Relaxed structures: monolayer WSSe (Se side down) on Ca2N

The learned potential PET-MAD placed the sheet on the contact. DFT then relaxed the sheet and the contact's outer planes.

The sheet on a slab of the contact (Ca52N26S16Se16W16), relaxed in r2SCAN+rVV10:
126
Lattice="12.932 0 0 -6.466 11.1994 0 0 0 28.7198" pbc="T T F"
Ca 0 0 6.988
Ca 3.482 0.862 6.988
Ca 6.963 1.723 6.988
Ca 10.445 2.584 6.988
Ca 0.995 3.446 6.988
Ca 4.476 4.308 6.988
Ca 7.958 5.169 6.988
Ca -1.492 6.03 6.988
Ca 1.989 6.892 6.988
Ca 5.471 7.753 6.988
Ca -3.979 8.615 6.988
Ca -0.497 9.476 6.988
Ca 2.984 10.338 6.988
N 10.942 0.574 8.153
N 1.492 1.436 8.153
N 4.974 2.297 8.153
N 8.456 3.159 8.153
N -0.995 4.02 8.153
N 2.487 4.882 8.153
N 5.969 5.743 8.153
N -3.482 6.605 8.153
N 0 7.466 8.153
N 3.482 8.328 8.153
N 6.963 9.189 8.153
N -2.487 10.051 8.153
N 0.995 10.912 8.153
Ca 5.471 0.287 9.482
Ca 8.953 1.149 9.482
Ca -0.497 2.01 9.482
Ca 2.984 2.872 9.482
Ca 6.466 3.733 9.482
Ca 9.948 4.595 9.482
Ca 0.497 5.456 9.482
Ca 3.979 6.318 9.482
Ca 7.461 7.179 9.482
Ca -1.989 8.041 9.482
Ca 1.492 8.902 9.482
Ca 4.974 9.764 9.482
Ca -4.476 10.625 9.482
Ca 10.935 0.571 13.242
Ca 1.473 1.437 13.222
Ca 4.959 2.308 13.219
Ca 8.458 3.144 13.225
Ca -0.979 4.005 13.216
Ca 2.495 4.883 13.219
Ca 5.955 5.724 13.216
Ca -3.487 6.583 13.188
Ca 0.016 7.476 13.193
Ca 3.479 8.334 13.228
Ca 6.932 9.178 13.212
Ca -2.508 10.067 13.19
Ca 0.994 10.935 13.221
N 5.443 0.307 14.505
N 8.947 1.161 14.543
N -0.489 2.003 14.536
N 2.977 2.874 14.506
N 6.459 3.73 14.51
N 9.969 4.588 14.511
N 0.517 5.467 14.501
N 3.974 6.311 14.51
N 7.452 7.149 14.499
N -1.995 8.044 14.48
N 1.48 8.923 14.516
N 4.955 9.747 14.539
N -4.501 10.61 14.507
Ca -1.463 6.041 15.643
Ca -3.997 8.588 15.634
Ca -0.523 9.505 15.648
Ca 3.432 0.873 15.694
Ca 6.932 1.735 15.72
Ca 10.468 2.582 15.725
Ca 1.013 3.467 15.719
Ca 4.468 4.3 15.742
Ca 7.969 5.129 15.686
Ca 2.011 6.918 15.702
Ca 5.467 7.712 15.711
Ca 2.97 10.354 15.732
Ca 6.443 11.178 15.719
Se 1.226 0.487 18.445
Se 7.672 0.456 18.429
Se 10.9 0.487 18.388
Se -0.446 3.29 18.431
Se 2.815 3.276 18.386
Se 6.056 3.285 18.398
Se 9.261 3.302 18.438
Se 4.432 6.097 18.391
Se 2.81 8.863 18.429
Se 6.072 8.909 18.447
Se 4.459 0.456 18.474
Se -2.057 6.095 18.53
Se 1.164 6.071 18.46
Se 7.671 6.12 18.483
Se -3.631 8.889 18.537
Se -0.423 8.858 18.525
W 4.428 4.221 20.144
W -0.417 1.42 20.163
W 2.831 1.434 20.178
W 6.057 1.425 20.175
W 9.28 1.416 20.16
W -2.042 4.208 20.203
W 1.206 4.204 20.17
W 7.647 4.223 20.181
W -3.658 7.022 20.25
W -0.417 7.006 20.239
W 2.82 6.997 20.17
W 6.034 7.022 20.182
W -5.267 9.828 20.213
W -2.025 9.819 20.245
W 1.209 9.812 20.199
W 4.431 9.819 20.162
S 1.202 0.513 21.709
S 4.445 0.517 21.729
S 7.677 0.494 21.705
S 10.897 0.486 21.686
S -0.409 3.271 21.706
S 2.83 3.295 21.697
S 6.03 3.293 21.696
S 9.261 3.27 21.707
S 1.222 6.056 21.722
S 4.426 6.068 21.697
S 7.63 6.077 21.734
S 2.834 8.868 21.701
S 6.029 8.89 21.713
S -2.038 6.061 21.762
S -3.661 8.9 21.77
S -0.392 8.884 21.76
